Relaxed structures: Ba6GaSb2

In Ba6GaSb2, a fraction x of the Sb atoms was replaced by Bi. Every composition used one cell of 9 atoms with 2 of these sites, and the atoms and the lattice relaxed.

Ba6GaSb2 (P-62m), relaxed in PBEsol (GPAW):
{"group": "P-62m", "cell": {"a": 8.995, "c": 5.155}, "sites": [["Ba", "3f", 0, 0.4275, 0], ["Ba", "3g", 0, 0.7512, 0.5], ["Ga", "1a", 0, 0, 0], ["Sb", "2d", "1/3", "2/3", 0.5]]}

Ba6GaBiSb (P-6), relaxed in PBEsol (GPAW):
{"group": "P-6", "cell": {"a": 9.064, "c": 5.167}, "sites": [["Ba", "3j", 0.4279, 0.004, 0], ["Ba", "3k", 0.2491, 0.2456, 0.5], ["Bi", "1d", "1/3", "2/3", 0.5], ["Ga", "1a", 0, 0, 0], ["Sb", "1f", "2/3", "1/3", 0.5]]}

Ba6GaBi2 (P-62m), relaxed in PBEsol (GPAW):
{"group": "P-62m", "cell": {"a": 9.135, "c": 5.18}, "sites": [["Ba", "3f", 0, 0.4246, 0], ["Ba", "3g", 0, 0.7545, 0.5], ["Bi", "2d", "1/3", "2/3", 0.5], ["Ga", "1a", 0, 0, 0]]}
